Relaxed structures: P63/mmc Mg(0001) on Fm-3m NdSb(100)

12 cells of Mg(0001) on 5 of NdSb(100), with [11-20] along [001]; the film is strained by +1.6% and −2.2% in the plane and +0.2% along its normal. The learned potential PET-MAD placed the film on the substrate, for up to three pairs of terminations. DFT then relaxed up to 6 Å on each side of the interface, with the rest of the substrate held and the rest of the film rigid, and the same atoms of each slab alone.

The interface (Mg60Nd20Sb20), relaxed in r2SCAN+rVV10:
100
Lattice="4.5158 4.5158 0 -13.5475 9.0317 0 0 0 38.4" pbc="T T F"
Sb -0.003 0.017 7.606
Sb -4.519 4.532 7.606
Sb -0.003 4.532 7.606
Sb -9.035 9.048 7.606
Sb -4.519 9.048 7.606
Nd -2.258 2.276 7.761
Nd 2.258 2.276 7.761
Nd -6.774 6.792 7.761
Nd -2.258 6.792 7.761
Nd -6.774 11.307 7.761
Nd 0 0.011 10.92
Sb -2.262 2.27 10.937
Sb 2.254 2.27 10.937
Nd -4.516 4.527 10.92
Nd 0 4.527 10.92
Sb -6.778 6.786 10.937
Sb -2.262 6.786 10.937
Nd -9.032 9.043 10.92
Nd -4.516 9.043 10.92
Sb -6.778 11.302 10.937
Sb 0 0.006 14.143
Nd -2.254 2.261 14.146
Nd 2.255 2.267 14.107
Sb -4.519 4.524 14.096
Sb -0.007 4.53 14.102
Nd -6.775 6.782 14.127
Nd -2.259 6.781 14.126
Sb -9.027 9.033 14.095
Sb -4.52 9.043 14.083
Nd -6.782 11.304 14.137
Nd -4.517 4.524 17.179
Nd 0.005 4.515 17.198
Nd -9.043 9.04 17.178
Nd -4.516 9.036 17.151
Nd -0.007 0.01 17.303
Sb -11.287 11.289 17.255
Sb -2.28 6.803 17.439
Sb -2.276 2.28 17.543
Sb -6.763 6.769 17.469
Sb -6.758 11.27 17.583
Mg -6.841 4.571 20.03
Mg -4.587 6.828 20.038
Mg 2.171 2.33 20.111
Mg -1.522 6.022 20.188
Mg -7.645 7.625 20.205
Mg -10.661 8.37 20.218
Mg -8.385 10.645 20.224
Mg -0.819 3.03 20.251
Mg 1.473 5.323 20.255
Mg -5.337 9.839 20.365
Mg -3.839 3.822 20.451
Mg -0.071 0.058 20.647
Mg -2.884 7.387 22.767
Mg -6.651 11.156 22.843
Mg -1.396 1.384 22.942
Mg 0.895 3.607 22.884
Mg -2.114 4.384 22.904
Mg -5.153 5.137 22.882
Mg -8.128 5.877 22.864
Mg 0.118 6.617 22.907
Mg -5.891 8.113 22.861
Mg -8.887 8.872 22.904
Mg -11.865 9.654 22.953
Mg -9.667 11.852 22.952
Mg -0.07 0.055 25.489
Mg 2.188 2.313 25.489
Mg -0.822 3.065 25.489
Mg -3.833 3.818 25.489
Mg -6.843 4.571 25.489
Mg 1.436 5.323 25.489
Mg -1.575 6.076 25.489
Mg -4.585 6.829 25.489
Mg -7.596 7.581 25.489
Mg -10.607 8.334 25.489
Mg -5.338 9.839 25.489
Mg -8.349 10.592 25.489
Mg -1.361 1.348 28.088
Mg 0.897 3.605 28.088
Mg -2.113 4.358 28.088
Mg -5.124 5.111 28.088
Mg -8.134 5.863 28.088
Mg 0.145 6.616 28.088
Mg -2.866 7.369 28.088
Mg -5.876 8.121 28.088
Mg -8.887 8.874 28.088
Mg -11.898 9.627 28.088
Mg -6.629 11.132 28.088
Mg -9.64 11.885 28.088
Mg -0.067 0.054 30.708
Mg 2.191 2.312 30.708
Mg -0.82 3.064 30.708
Mg -3.83 3.817 30.708
Mg -6.841 4.57 30.708
Mg 1.438 5.322 30.708
Mg -1.572 6.075 30.708
Mg -4.583 6.828 30.708
Mg -7.593 7.58 30.708
Mg -10.604 8.333 30.708
Mg -5.335 9.838 30.708
Mg -8.346 10.591 30.708

The strained slab of P63/mmc Mg(0001) alone (Mg60), relaxed in r2SCAN+rVV10:
60
Lattice="4.5158 4.5158 0 -13.5475 9.0317 0 0 0 24" pbc="T T F"
Mg 2.19 2.301 6.787
Mg -0.821 3.054 6.783
Mg -3.831 3.806 6.784
Mg 4.448 4.558 6.791
Mg 1.437 5.311 6.783
Mg -1.573 6.064 6.786
Mg -4.583 6.816 6.788
Mg -7.595 7.569 6.785
Mg -10.605 8.322 6.784
Mg -2.326 9.074 6.788
Mg -5.336 9.827 6.784
Mg -8.347 10.579 6.784
Mg -1.378 1.354 9.402
Mg 0.879 3.613 9.404
Mg -2.131 4.364 9.405
Mg -5.141 5.117 9.406
Mg -8.153 5.871 9.405
Mg 0.128 6.623 9.405
Mg -2.883 7.375 9.406
Mg -5.895 8.129 9.405
Mg -8.905 8.882 9.404
Mg -11.916 9.633 9.406
Mg -6.647 11.139 9.404
Mg -9.657 11.892 9.406
Mg 2.184 2.303 11.999
Mg -0.827 3.055 11.999
Mg -3.837 3.808 11.999
Mg 4.442 4.561 11.999
Mg 1.431 5.313 11.999
Mg -1.579 6.066 11.999
Mg -4.59 6.818 11.999
Mg -7.6 7.571 11.999
Mg -10.611 8.324 11.999
Mg -2.332 9.076 11.999
Mg -5.342 9.829 11.999
Mg -8.353 10.582 11.999
Mg -1.365 1.337 14.598
Mg 0.893 3.595 14.598
Mg -2.117 4.348 14.598
Mg -5.128 5.101 14.598
Mg -8.139 5.853 14.598
Mg 0.141 6.606 14.598
Mg -2.87 7.359 14.598
Mg -5.881 8.111 14.598
Mg -8.891 8.864 14.598
Mg -11.902 9.616 14.598
Mg -6.633 11.122 14.598
Mg -9.644 11.874 14.598
Mg 2.187 2.302 17.217
Mg -0.824 3.054 17.217
Mg -3.834 3.807 17.217
Mg 4.445 4.56 17.217
Mg 1.434 5.312 17.217
Mg -1.576 6.065 17.217
Mg -4.587 6.817 17.217
Mg -7.598 7.57 17.217
Mg -10.608 8.323 17.217
Mg -2.329 9.075 17.217
Mg -5.34 9.828 17.217
Mg -8.35 10.581 17.217
